Relaxed point defects in Ga2InAlAs4 (Pmn21)

Each is one defect in a periodic cell, named by the atoms that it adds and removes. Nearby atoms may have rearranged, and its site needn't be the most stable one. Unless it was free, the lattice is the bulk crystal's, which may come from another functional.

One As vacancy (Al6As23Ga12In6, charge +3), relaxed in r2SCAN+rVV10:
47
Lattice="0 7.031 -6.6913 8.1081 0 -6.6913 -8.1081 -7.031 -6.6913" pbc="T T T"
As -0.033 -1.12 -17.4
Al 0.002 1.216 -16.658
As 0.003 -5.734 -14.29
As -2.188 -2.435 -14.261
As 6.013 4.653 -14.269
As 0 1.398 -14.216
As -4.055 1.138 -14.109
As 4.068 1.148 -14.057
In -0.016 -1.153 -13.917
Ga -2.035 -4.706 -13.43
Al -4.092 -1.191 -13.42
Ga -2.085 2.378 -13.39
Ga 2.068 2.377 -13.377
As -1.903 -4.708 -10.975
As 1.909 -4.708 -10.971
As -4.145 -1.304 -10.965
As 4.126 -1.259 -10.943
As -2.018 2.393 -10.946
As 2.002 2.394 -10.943
As 6.181 2.372 -10.916
As 4.066 5.714 -10.921
Ga 2.039 4.689 -10.053
In -4.077 -5.897 -10.046
Ga -6.145 -2.397 -10.046
In -4.072 1.108 -9.968
In 4.087 1.175 -9.955
Ga 6.076 4.635 -10.045
Ga -2.492 -2.67 -9.946
Ga 2.509 -2.667 -9.922
Al -0.002 1.742 -9.889
As -5.93 -2.418 -7.571
As -2.134 -2.388 -7.598
As 2.177 -2.394 -7.574
As 2.103 4.654 -7.598
As 0.004 1.339 -7.538
As 4.038 1.138 -7.366
In 0.019 -1.157 -6.777
Ga -6.082 -4.693 -6.74
Al -4.049 -1.178 -6.692
Al 4.098 -1.189 -6.672
Ga -2.048 2.405 -6.665
Ga 2.052 2.41 -6.679
In 0.007 5.892 -6.667
As 1.921 2.38 -4.236
As 0.023 -1.159 -4.139
Al 0.009 1.178 -3.365
Ga -1.962 -2.34 -3.338

One As vacancy (Al6As23Ga12In6, charge -3), loosely relaxed in r2SCAN+rVV10:
47
Lattice="0 7.031 -6.6913 8.1081 0 -6.6913 -8.1081 -7.031 -6.6913" pbc="T T T"
As 0.126 -0.954 -17.413
Al 0.91 1.864 -17.121
As 0.103 1.445 -14.483
As -0.025 -5.768 -14.36
As -2.056 -2.342 -14.266
As 5.973 4.623 -14.261
As 4.033 1.096 -14.06
As -4.114 1.19 -14.032
In 0.088 -1.002 -13.455
Ga -1.983 -4.637 -13.38
Al -4.016 -1.173 -13.374
Ga -1.991 2.364 -13.421
Ga 2.036 2.413 -13.333
As -1.633 -4.695 -10.928
As 3.883 -1.489 -10.891
As -4.064 -1.384 -10.922
As -2.135 2.289 -10.917
As 1.876 2.381 -10.869
As 6.148 2.375 -10.91
As 4.096 5.734 -10.886
As 0.001 -1.069 -10.789
Ga -1.984 -2.379 -10.143
In 4.001 1.045 -10.054
In -4.536 1.155 -10.079
In -3.895 -5.826 -9.985
Ga 1.745 -2.741 -10.004
Ga -6.109 -2.431 -10.046
Al -0.117 1.235 -10.029
Ga 2.027 4.673 -10.032
Ga 6.21 4.733 -10.043
As -2.14 -2.375 -7.627
As -0.018 1.337 -7.565
As 2.143 4.668 -7.576
As -6.013 -2.519 -7.541
As 2.155 -2.329 -7.538
As 4.08 1.165 -7.403
Al -4.109 -1.253 -6.671
In -0.017 -1.159 -6.717
Ga -2.093 2.346 -6.674
Ga 2.043 2.383 -6.703
Al 4.07 -1.166 -6.649
In -0.009 5.874 -6.646
Ga -6.31 -4.739 -6.269
As 1.969 2.301 -4.243
As -0.062 -1.21 -4.079
Ga -2.108 -2.447 -3.372
Al -0.016 1.147 -3.396

One As vacancy (Al6As23Ga12In6, charge +1), relaxed in r2SCAN+rVV10:
47
Lattice="0 7.031 -6.6913 8.1081 0 -6.6913 -8.1081 -7.031 -6.6913" pbc="T T T"
As 0.049 -1.152 -17.427
Al 0.304 1.202 -16.696
As -0.013 -5.77 -14.262
As -2.113 -2.389 -14.258
As 2.128 -2.352 -14.288
As 0.036 1.356 -14.251
As 5.999 4.64 -14.274
As 4.03 1.158 -14.179
As -3.972 1.098 -14.089
In -0.008 -1.125 -13.402
Ga -2.015 -4.642 -13.341
Al -4.057 -1.244 -13.338
Ga 2.07 2.332 -13.305
Ga -2.018 2.421 -13.342
As 4.086 -1.319 -10.954
As -1.737 -4.688 -10.891
As -4.065 -1.24 -10.895
As -2.168 2.32 -10.894
As 1.853 2.361 -10.875
As 6.177 2.371 -10.934
As 4.07 5.681 -10.913
As -0.013 -1.146 -10.767
In -4.695 1.354 -10.153
In -3.94 -5.906 -10.063
Ga -6.045 -2.404 -10.097
Ga -2.029 -2.373 -10.046
Al -0.133 1.215 -10.016
In 4.03 1.174 -10.009
Ga 2.026 4.648 -10.029
Ga 6.113 4.651 -10.026
Ga 2.065 -2.076 -9.893
As -2.121 -2.374 -7.583
As -0.01 1.324 -7.569
As 2.144 4.628 -7.578
As 2.133 -2.397 -7.502
As 4.087 1.139 -7.379
Ga -6.017 -4.696 -7.147
Al -4.045 -1.162 -6.732
Al 4.092 -1.197 -6.676
In -0.015 -1.131 -6.684
Ga -2.067 2.369 -6.711
Ga 2.045 2.358 -6.707
In 0.023 5.824 -6.668
As 1.985 2.334 -4.239
As 0.001 -1.176 -4.054
Al 0.018 1.174 -3.361
Ga -1.998 -2.426 -3.349

One As vacancy (Al6As23Ga12In6, charge -1), relaxed in r2SCAN+rVV10:
47
Lattice="0 7.031 -6.6913 8.1081 0 -6.6913 -8.1081 -7.031 -6.6913" pbc="T T T"
As -0.054 -1.033 -17.3
Al -0.285 1.306 -16.3
As -0.02 -5.709 -14.259
As 6.018 4.607 -14.299
As 2.094 -2.367 -14.197
As -1.935 -2.179 -14.178
As 4.19 1.054 -14.143
As -4.134 1.176 -14.078
Ga -1.818 2.142 -13.977
In 0.301 -0.51 -13.466
Ga -2.021 -4.569 -13.399
Al -4.04 -1.177 -13.408
Ga 1.967 1.951 -13.416
As -1.859 2.32 -11.211
As -2.014 -4.616 -10.94
As 4.073 -1.379 -10.944
As -4.117 -1.309 -10.94
As 1.919 2.361 -10.932
As 6.136 2.395 -10.869
As 4.054 5.718 -10.915
As 0.031 -1.093 -10.825
As 1.781 -4.724 -10.735
Ga -2.024 -2.301 -10.125
In -4.003 1.188 -10.117
Ga 2.021 4.656 -10.059
In -4.161 -5.851 -10.029
Ga 2.006 -2.392 -10.037
Ga -6.131 -2.345 -9.967
In 4.016 1.099 -10.029
Al -0.023 1.213 -10.019
Ga 6.081 4.685 -9.945
As -2.039 -2.435 -7.666
As 2.089 -2.613 -7.565
As 0.016 1.306 -7.56
As 2.12 4.654 -7.576
As 4.058 1.106 -7.39
Al -3.969 -1.294 -6.736
Al 4.025 -1.304 -6.699
In 0.05 -1.188 -6.727
Ga 2.044 2.375 -6.71
Ga -6.172 -4.636 -6.56
Ga -2.013 2.365 -6.641
In -0.014 5.912 -6.61
As 1.85 2.43 -4.248
As 0.003 -1.142 -4.08
Ga -1.972 -2.47 -3.444
Al -0.026 1.2 -3.335

One As vacancy (Al6As23Ga12In6, charge +2, atomic moments summing to 0.4 μB), relaxed in r2SCAN+rVV10:
47
Lattice="0 7.031 -6.6913 8.1081 0 -6.6913 -8.1081 -7.031 -6.6913" pbc="T T T"
As -0.028 -1.116 -17.45
Al 0 1.177 -16.642
As 0.002 -5.72 -14.298
As 6.013 4.648 -14.287
As -2.1 -2.373 -14.215
As 2.064 -2.355 -14.206
As 0.002 1.324 -14.2
As -4.064 1.141 -14.114
As 4.062 1.147 -14.093
Ga -2.036 -4.666 -13.428
Al -4.083 -1.209 -13.428
Ga -2.064 2.382 -13.431
Ga 2.05 2.377 -13.409
In -0.034 -1.11 -13.177
As -1.904 -4.718 -10.964
As 1.895 -4.705 -10.963
As -4.168 -1.318 -10.961
As 4.154 -1.263 -10.974
As -1.999 2.406 -10.98
As 1.987 2.394 -10.968
As 6.193 2.395 -10.933
As 4.078 5.701 -10.921
In -4.095 -5.893 -10.052
Ga 2.037 4.677 -10.064
Ga -2.423 -2.619 -9.998
Ga -6.188 -2.376 -9.992
In -4.057 1.122 -10.014
In 4.088 1.181 -10
Al -0.005 1.472 -10.043
Ga 6.121 4.662 -10.009
Ga 2.494 -2.637 -9.95
As -2.136 -2.377 -7.629
As 2.171 -2.38 -7.588
As 0.002 1.315 -7.617
As 2.103 4.647 -7.617
As 4.052 1.147 -7.392
In 0.006 -1.149 -6.77
Ga -6.081 -4.656 -6.745
Al -4.073 -1.193 -6.734
Al 4.102 -1.186 -6.681
Ga -2.042 2.388 -6.705
Ga 2.038 2.396 -6.713
In 0.009 5.898 -6.695
As 1.911 2.401 -4.247
As 0.029 -1.154 -4.138
Al 0.009 1.186 -3.368
Ga -1.946 -2.351 -3.347

One As vacancy (Al6As23Ga12In6, charge -2, atomic moments summing to 0.5 μB), loosely relaxed in r2SCAN+rVV10:
47
Lattice="0 7.031 -6.6913 8.1081 0 -6.6913 -8.1081 -7.031 -6.6913" pbc="T T T"
As 0.14 -0.958 -17.436
Al 0.831 1.697 -17.109
As 0.083 1.434 -14.468
As -0.046 -5.749 -14.346
As -2.088 -2.339 -14.265
As 5.987 4.62 -14.267
As 2.089 -2.488 -14.246
As 4.043 1.104 -14.029
As -4.157 1.209 -13.995
In 0.062 -1.017 -13.471
Ga -2.016 -4.638 -13.371
Al -4.038 -1.162 -13.361
Ga -2.017 2.357 -13.411
Ga 2.028 2.38 -13.324
As -1.661 -4.708 -10.918
As 3.953 -1.463 -10.911
As -4.056 -1.346 -10.907
As -2.112 2.277 -10.912
As 1.876 2.374 -10.87
As 6.169 2.406 -10.908
As 4.074 5.743 -10.903
As 0.013 -1.127 -10.801
Ga 1.875 -2.663 -10.063
Ga -6.088 -2.413 -10.056
Ga -1.993 -2.396 -10.123
In 4.019 1.081 -10.052
In -3.929 -5.827 -9.962
In -4.515 1.189 -10.011
Al -0.095 1.199 -10.023
Ga 2.027 4.671 -10.028
Ga 6.18 4.762 -10.039
As -2.139 -2.389 -7.62
As 2.143 -2.383 -7.56
As -0.018 1.314 -7.567
As 2.141 4.658 -7.574
As 4.065 1.151 -7.408
Al -4.099 -1.251 -6.689
In -0.017 -1.175 -6.722
Al 4.068 -1.187 -6.682
Ga -2.071 2.35 -6.672
Ga 2.035 2.372 -6.714
In -0.004 5.883 -6.673
Ga -6.358 -4.658 -6.284
As 1.976 2.326 -4.254
As -0.038 -1.19 -4.081
Ga -2.054 -2.454 -3.369
Al 0.001 1.174 -3.39

One Ga vacancy (Al6As24Ga11In6, charge -3), relaxed in r2SCAN+rVV10:
47
Lattice="0 7.031 -6.6913 8.1081 0 -6.6913 -8.1081 -7.031 -6.6913" pbc="T T T"
As 0.008 -1.122 -17.456
Al 0.082 1.253 -16.717
As -0.001 1.326 -14.254
As 6.007 4.662 -14.269
As 0.167 -5.593 -14.227
As -2.082 -2.416 -14.25
As 4.071 1.148 -14.092
As -4.202 1.21 -14.018
Ga -1.962 -4.736 -13.44
In 0.128 -1.187 -13.448
Al -3.988 -1.126 -13.439
Ga -2.114 2.303 -13.425
Ga 2.033 2.378 -13.398
As 1.894 -4.64 -11.131
As -4.043 -1.305 -10.96
As 4.031 -1.347 -10.953
As -1.928 -4.68 -10.944
As -1.97 2.353 -10.928
As 1.921 2.366 -10.92
As 6.181 2.37 -10.918
As 4.064 5.707 -10.917
As 0.019 -1.165 -10.769
Ga -2.016 -2.384 -10.069
In -4.188 1.189 -10.06
Ga 2.011 -2.491 -10.048
Ga -6.065 -2.335 -9.959
In 4.053 1.117 -10.033
Al -0.024 1.179 -10.05
Ga 2.03 4.646 -10.019
Ga 6.123 4.664 -10.018
In -4.032 -5.88 -9.921
As -2.137 -2.397 -7.584
As 2.128 -2.366 -7.563
As 0.002 1.325 -7.586
As 2.144 4.664 -7.558
As -5.957 -2.588 -7.538
As 4.029 1.141 -7.396
Al -4.146 -1.22 -6.763
In -0.025 -1.153 -6.695
Al 4.06 -1.196 -6.681
Ga -2.039 2.387 -6.689
Ga 2.027 2.391 -6.655
In 0.012 6.019 -6.734
As 1.926 2.38 -4.205
As -0.003 -1.151 -4.056
Ga -2.029 -2.391 -3.366
Al -0.007 1.194 -3.251

One Ga vacancy (Al6As24Ga11In6, charge -2, atomic moments summing to 0.6 μB), loosely relaxed in r2SCAN+rVV10:
47
Lattice="0 7.031 -6.6913 8.1081 0 -6.6913 -8.1081 -7.031 -6.6913" pbc="T T T"
As 0.013 -1.113 -17.446
Al 0.089 1.277 -16.732
As -2.108 -2.383 -14.261
As 0.012 1.315 -14.265
As 6.026 4.662 -14.268
As 0.193 -5.543 -14.229
As 4.031 1.104 -14.091
As -4.248 1.247 -14.012
Ga -1.96 -4.692 -13.423
In 0.088 -1.189 -13.43
Al -4.011 -1.105 -13.417
Ga -2.113 2.287 -13.423
Ga 2.028 2.373 -13.367
As 1.905 -4.62 -11.184
As -1.938 -4.678 -10.934
As -4.056 -1.298 -10.931
As 4.03 -1.346 -10.926
As -1.964 2.347 -10.93
As 1.913 2.373 -10.906
As 6.182 2.375 -10.922
As 4.058 5.71 -10.921
As 0.014 -1.156 -10.766
Ga -2.02 -2.378 -10.07
In -4.193 1.206 -10.06
Ga 1.994 -2.484 -10.038
Ga -6.086 -2.384 -10.013
In 4.05 1.129 -10.042
Al -0.026 1.182 -10.037
Ga 2.026 4.655 -10.022
Ga 6.108 4.673 -10.03
In -4.031 -5.892 -9.917
As -5.997 -2.613 -7.562
As -2.112 -2.417 -7.588
As 2.131 -2.38 -7.563
As 0.009 1.319 -7.58
As 2.156 4.666 -7.568
As 4.07 1.133 -7.41
Al -4.106 -1.29 -6.713
In -0.013 -1.152 -6.679
Al 4.07 -1.205 -6.684
Ga -2.043 2.364 -6.689
Ga 2.051 2.383 -6.684
In 0.055 6.014 -6.714
As 1.945 2.351 -4.247
As -0.007 -1.144 -4.042
Ga -2.027 -2.398 -3.362
Al 0.003 1.215 -3.27

One Al vacancy (Al5As24Ga12In6, charge -3), loosely relaxed in r2SCAN+rVV10:
47
Lattice="0 7.031 -6.6913 8.1081 0 -6.6913 -8.1081 -7.031 -6.6913" pbc="T T T"
As -0.01 -0.96 -17.337
As -0.006 1.378 -14.509
As 0.012 -5.705 -14.276
As -2.1 -2.391 -14.274
As 2.104 -2.366 -14.292
As 6.003 4.669 -14.263
As -4.055 1.163 -14.093
As 4.017 1.164 -14.115
Al -4.032 -1.184 -13.39
In -0.002 -1.002 -13.423
Ga -1.956 2.335 -13.389
Ga 1.923 2.358 -13.399
Ga -2.009 -4.628 -13.256
As 1.635 -4.765 -10.856
As -4.063 -1.329 -10.928
As 4.053 -1.336 -10.947
As 6.177 2.341 -10.926
As -1.959 2.358 -10.903
As 1.917 2.381 -10.908
As 4.086 5.71 -10.895
As -1.621 -4.78 -10.834
As -0.006 -1.141 -10.755
In -3.899 -5.81 -10.064
Ga -2.015 -2.476 -10.106
Ga 2.011 -2.477 -10.111
Ga -6.175 -2.358 -10.102
In -4.203 1.202 -10.106
Ga 6.202 4.656 -10.073
In 4.041 1.128 -10.019
Al -0.013 1.19 -10.021
Ga 2.044 4.661 -10.022
As -2.135 -2.396 -7.602
As 2.14 -2.381 -7.604
As -0.002 1.332 -7.566
As 2.114 4.667 -7.561
As 4.078 1.147 -7.38
Al -4.064 -1.186 -6.732
In -0.008 -1.161 -6.729
Al 4.045 -1.2 -6.665
Ga -2.073 2.378 -6.7
Ga 2.044 2.384 -6.679
Ga -6.069 -4.612 -6.591
In 0.002 5.912 -6.56
As 1.968 2.341 -4.221
As 0.009 -1.166 -4.076
Ga -2.014 -2.388 -3.353
Al 0.025 1.179 -3.336

One Al vacancy (Al5As24Ga12In6, charge -2, atomic moments summing to 0.6 μB), loosely relaxed in r2SCAN+rVV10:
47
Lattice="0 7.031 -6.6913 8.1081 0 -6.6913 -8.1081 -7.031 -6.6913" pbc="T T T"
As 0.023 -0.964 -17.356
As -0.001 1.39 -14.529
As -0.006 -5.728 -14.294
As -2.091 -2.383 -14.278
As 2.096 -2.372 -14.284
As 6.001 4.656 -14.259
As 4.01 1.15 -14.094
As -4.039 1.162 -14.088
Al -4.028 -1.192 -13.394
In 0.002 -0.994 -13.433
Ga -1.943 2.348 -13.38
Ga 1.924 2.351 -13.382
Ga -1.997 -4.626 -13.258
As 1.671 -4.727 -10.896
As -4.06 -1.35 -10.93
As 4.028 -1.352 -10.935
As -1.99 2.354 -10.898
As 1.911 2.383 -10.903
As 6.178 2.361 -10.928
As 4.085 5.718 -10.906
As -1.565 -4.778 -10.835
As -0.023 -1.123 -10.769
In -3.885 -5.816 -10.058
Ga -2.016 -2.479 -10.099
Ga -6.16 -2.368 -10.09
Ga 1.961 -2.427 -10.064
In -4.206 1.153 -10.067
Ga 6.182 4.683 -10.065
In 4.042 1.136 -10.017
Al -0.027 1.205 -10.008
Ga 2.034 4.674 -10.028
As -2.134 -2.392 -7.601
As 2.133 -2.381 -7.584
As 0.001 1.334 -7.56
As 2.121 4.665 -7.572
As 4.085 1.155 -7.38
Ga -6.092 -4.648 -6.657
Al -4.065 -1.205 -6.718
In -0.013 -1.156 -6.723
Al 4.055 -1.197 -6.673
Ga -2.071 2.369 -6.697
Ga 2.049 2.386 -6.684
In 0.009 5.891 -6.576
As 1.982 2.344 -4.226
As -0.009 -1.166 -4.079
Al 0.025 1.181 -3.352
Ga -2.027 -2.39 -3.342

One In vacancy (Al6As24Ga12In5, charge -3), relaxed in r2SCAN+rVV10:
47
Lattice="0 7.031 -6.6913 8.1081 0 -6.6913 -8.1081 -7.031 -6.6913" pbc="T T T"
As 0.006 -1.147 -17.417
Al 0.01 1.217 -16.628
As 0.012 -5.69 -14.258
As 5.994 4.649 -14.275
As -1.847 -2.251 -14.167
As 1.851 -2.235 -14.177
As 0.007 1.049 -14.19
As -4.037 1.14 -14.057
As 4.027 1.136 -14.1
Ga -1.926 2.339 -13.465
Ga 1.916 2.342 -13.466
Ga -2.043 -4.531 -13.414
Al -3.932 -1.253 -13.417
As 4.021 -1.346 -10.951
As -0.006 -1.139 -11.022
As -1.908 2.358 -10.952
As 1.9 2.364 -10.952
As -1.913 -4.636 -10.926
As 1.91 -4.636 -10.936
As -4.036 -1.351 -10.936
As 6.17 2.383 -10.911
As 4.076 5.704 -10.91
Ga -1.908 -2.31 -10.056
Ga 1.906 -2.321 -10.07
In -4.063 1.143 -10.069
Al 0.002 1.089 -10.062
In 4.031 1.129 -10.052
In -4.028 -5.866 -10.002
Ga 2.034 4.634 -10.043
Ga -6.053 -2.364 -9.914
Ga 6.102 4.651 -9.901
As -2.149 -2.377 -7.583
As 2.128 -2.38 -7.587
As 0.001 1.337 -7.586
As 2.149 4.666 -7.575
As 4.065 1.148 -7.396
Al -4.163 -1.255 -6.755
Ga -6.047 -4.527 -6.738
Al 4.049 -1.2 -6.679
In -0.019 -1.148 -6.711
Ga -2.066 2.364 -6.694
Ga 2.038 2.39 -6.686
In 0.016 5.909 -6.655
As 1.935 2.391 -4.216
As -0.003 -1.155 -4.054
Ga -2.039 -2.398 -3.373
Al 0.007 1.198 -3.326

One In vacancy (Al6As24Ga12In5, charge -2, atomic moments summing to 0.6 μB), relaxed in r2SCAN+rVV10:
47
Lattice="0 7.031 -6.6913 8.1081 0 -6.6913 -8.1081 -7.031 -6.6913" pbc="T T T"
As 0.015 -1.173 -17.433
Al 0 1.19 -16.699
As 0.033 -5.699 -14.263
As 5.998 4.64 -14.275
As -1.871 -2.234 -14.195
As 1.824 -2.228 -14.172
As -0.015 1.162 -14.242
As 4.05 1.108 -14.091
As -4.059 1.15 -14.067
Ga -1.985 -4.546 -13.4
Al -3.946 -1.221 -13.396
Ga -1.986 2.348 -13.423
Ga 1.981 2.315 -13.406
As -0.002 -1.132 -11.049
As -1.92 -4.625 -10.923
As 1.916 -4.627 -10.928
As 4.018 -1.354 -10.944
As -4.042 -1.349 -10.923
As -1.915 2.355 -10.933
As 1.901 2.359 -10.926
As 6.17 2.382 -10.907
As 4.072 5.712 -10.92
Ga -1.913 -2.296 -10.063
Ga 1.896 -2.311 -10.063
In -4.07 1.142 -10.056
Al -0.006 1.083 -10.052
In 4.038 1.122 -10.053
In -4.042 -5.862 -10.013
Ga 2.034 4.643 -10.047
Ga -6.054 -2.378 -9.905
Ga 6.092 4.659 -9.933
As -2.141 -2.385 -7.592
As 2.109 -2.398 -7.583
As 0.008 1.329 -7.582
As 2.169 4.658 -7.583
As 4.089 1.159 -7.404
Ga -6.051 -4.522 -6.729
Al -4.169 -1.282 -6.74
Al 4.054 -1.207 -6.687
In -0.022 -1.15 -6.693
Ga -2.052 2.362 -6.684
Ga 2.052 2.383 -6.693
In 0.026 5.893 -6.671
As 1.933 2.394 -4.227
As -0.008 -1.156 -4.045
Ga -2.043 -2.396 -3.366
Al 0.009 1.2 -3.332

One interstitial As atom (Al6As25Ga12In6, charge +1), loosely relaxed in r2SCAN+rVV10:
49
Lattice="0 7.031 -6.6913 8.1081 0 -6.6913 -8.1081 -7.031 -6.6913" pbc="T T T"
As 0.056 -1.113 -17.476
Al 0.041 1.227 -16.718
As -1.945 -2.463 -14.336
As 0.017 1.358 -14.279
As 5.998 4.699 -14.255
As 0.022 -5.681 -14.239
As 4.068 1.185 -14.132
As -4.047 1.121 -13.905
Al -4.007 -1.475 -13.675
In 0.051 -1.081 -13.38
Ga -1.992 2.414 -13.352
Ga 2.045 2.419 -13.431
Ga -2.043 -4.69 -13.316
As -5.102 -0.025 -11.804
As -3.989 -2.16 -11.282
As 1.903 2.361 -10.989
As 6.172 2.383 -10.954
As 1.771 -4.334 -10.908
As 4.043 -1.225 -10.944
As -1.913 2.517 -10.924
As 4.065 5.656 -10.884
As -1.95 -4.71 -10.843
As -0.061 -1.011 -10.764
Ga -6.137 -2.501 -10.075
Ga 1.973 4.606 -10.118
Ga 6.172 4.64 -10.087
In -4.119 -5.951 -10.027
Ga -1.927 -2.365 -10.002
Ga 1.975 -2.114 -9.999
In 4.039 1.224 -10.025
Al -0.038 1.287 -10.016
In -4.118 1.6 -10.005
As 2.055 4.545 -7.687
As -2.121 -2.371 -7.579
As -5.941 -2.298 -7.644
As 2.126 -2.315 -7.56
As -0.02 1.323 -7.578
As 4.059 1.156 -7.388
Ga -6.121 -4.509 -6.671
Al 4.064 -1.169 -6.654
Al -4.03 -1.146 -6.713
In -0.019 -1.118 -6.673
Ga 2.017 2.329 -6.692
Ga -2.034 2.422 -6.716
In 0.057 5.917 -6.712
As 1.84 2.257 -4.223
As -0.021 -1.138 -4.055
Ga -2.045 -2.272 -3.327
Al -0.069 1.157 -3.301

One interstitial As atom (Al6As25Ga12In6, charge +3), relaxed in r2SCAN+rVV10:
49
Lattice="0 7.031 -6.6913 8.1081 0 -6.6913 -8.1081 -7.031 -6.6913" pbc="T T T"
As -0.003 -1.183 -17.44
Al -0.023 1.139 -16.765
As -0.155 -5.763 -14.3
As -2.154 -2.385 -14.284
As 0.14 1.225 -14.326
As 5.948 4.676 -14.256
As 2.115 -2.357 -14.247
As -4.066 1.167 -14.059
As 4.053 1.277 -14.116
Ga -1.858 2.28 -13.503
Ga -2.124 -4.634 -13.374
Al -4.075 -1.204 -13.372
Ga 2.029 2.442 -13.384
In -0.063 -1.194 -13.332
As 1.948 -4.584 -10.974
As -1.969 2.411 -10.98
As -1.936 -4.671 -10.916
As -4.08 -1.359 -10.927
As 4.031 -1.311 -10.912
As 1.864 2.408 -10.948
As 6.159 2.389 -10.947
As 4.044 5.713 -10.9
As -0.094 -1.124 -10.714
Ga -6.092 -2.412 -10.067
In -4.072 -5.886 -10.032
Ga -2.076 -2.411 -10.038
Ga 1.93 -2.296 -9.975
In -4.072 1.071 -10.012
Al 0.006 1.193 -9.989
In 4.015 1.34 -9.978
Ga 2.016 4.681 -10.032
Ga 6.074 4.659 -10.042
As -0.026 1.35 -7.567
As 2.112 4.667 -7.59
As -2.165 -2.381 -7.535
As 2.076 -2.337 -7.549
As 3.998 1.144 -7.387
Ga -6.272 -4.731 -6.824
Al 4.021 -1.183 -6.658
In -0.028 -1.097 -6.653
Al -4.091 -1.01 -6.743
Ga -2.031 2.432 -6.697
Ga 2.005 2.411 -6.695
In -0.014 5.852 -6.687
As -4.081 -3.498 -5.592
As 1.917 2.358 -4.229
As 0.009 -1.126 -4.05
Al -0.026 1.202 -3.359
Ga -1.955 -2.324 -3.294

One interstitial As atom (Al6As25Ga12In6, charge -1), loosely relaxed in r2SCAN+rVV10:
49
Lattice="0 7.031 -6.6913 8.1081 0 -6.6913 -8.1081 -7.031 -6.6913" pbc="T T T"
As -1.234 -0.645 -17.837
Al 0.07 1.24 -16.721
As 0.045 -5.672 -14.258
As -2.09 -2.422 -14.27
As 0.045 1.287 -14.289
As 5.993 4.596 -14.316
As -4.019 1.114 -14.064
As 4.078 1.132 -14.122
In 0.054 -1.183 -13.442
Ga -1.991 2.355 -13.397
Ga 2.068 2.38 -13.412
Ga -1.991 -4.657 -13.29
Al -4.011 -1.219 -13.339
As -6.77 -0.613 -11.096
As 6.212 2.332 -10.953
As 1.944 -4.454 -10.879
As -3.811 -1.325 -10.895
As 4.115 -1.225 -10.939
As -1.937 2.371 -10.94
As 1.959 2.385 -10.938
As 3.915 5.668 -10.877
As -1.855 -4.493 -10.837
As 0.121 -1.059 -10.792
In -4.119 1.155 -10.073
In -3.929 -5.911 -10.014
Ga -5.819 -2.494 -10.014
Ga -1.804 -2.252 -9.981
Ga 2.119 -2.22 -10.034
Al 0.024 1.244 -10.04
In 4.094 1.191 -9.977
Ga 5.963 4.535 -10.005
Ga 1.944 4.621 -10.009
As -5.902 -2.419 -7.584
As 2.18 -2.357 -7.574
As 0.044 1.297 -7.575
As 2.182 4.589 -7.574
As -2.046 -2.375 -7.548
As 4.123 1.115 -7.342
In 0.032 5.878 -6.795
Al -4.008 -1.186 -6.7
Ga 2.078 2.338 -6.674
Ga -2.015 2.35 -6.726
Ga -6.022 -4.662 -6.633
Al 4.12 -1.223 -6.619
In 0.065 -1.15 -6.63
As 2.009 2.305 -4.223
As -0.029 -1.149 -4.001
Ga -2.046 -2.401 -3.377
Al 0.046 1.212 -3.313

One interstitial As atom (Al6As25Ga12In6, charge -3), loosely relaxed in r2SCAN+rVV10:
49
Lattice="0 7.031 -6.6913 8.1081 0 -6.6913 -8.1081 -7.031 -6.6913" pbc="T T T"
As 0.092 -1.106 -17.531
Al 0.055 1.181 -16.713
As -0.059 -5.77 -14.329
As -2.091 -2.395 -14.299
As 0.019 1.249 -14.27
As 5.871 4.576 -14.295
As 4.014 1.006 -14.127
As -4.041 1.072 -14.106
Ga 2.064 2.346 -13.451
Ga -2.018 -4.644 -13.366
Al -4.042 -1.267 -13.379
Ga -2.028 2.313 -13.352
In 0.024 -1.207 -13.343
As 3.488 -2.74 -11.07
As 2.003 -4.827 -11.019
As 1.923 2.438 -10.992
As -1.892 -4.689 -10.906
As -4.035 -1.492 -10.935
As -1.895 2.274 -10.904
As 6.027 2.384 -10.852
As 4.198 5.713 -10.872
As -0.102 -1.155 -10.733
In -4.015 0.982 -10.072
Ga 2.179 4.662 -10.051
Ga 6.265 4.656 -10.087
In -4.061 -5.889 -10.049
Ga -2.013 -2.454 -9.974
Ga -6.11 -2.427 -10.05
Al 0.06 1.161 -10.02
In 3.551 0.824 -9.813
Ga 2.091 -1.359 -9.685
As -5.987 -2.463 -7.6
As 2.145 4.581 -7.58
As -2.147 -2.452 -7.538
As 2.054 -2.359 -7.464
As -0.033 1.275 -7.538
As 4.067 1.145 -7.283
Ga -6.114 -4.781 -6.753
In -0.059 5.808 -6.806
Al 4.011 -1.214 -6.613
Ga -2.118 2.31 -6.623
Ga 2.007 2.327 -6.638
Al -4.093 -1.342 -6.482
In -0.073 -1.168 -6.505
As -2.819 -0.381 -4.579
As 1.857 2.319 -4.192
As 0.098 -1.283 -3.9
Ga -2.251 -2.457 -3.368
Al -0.133 1.116 -3.412
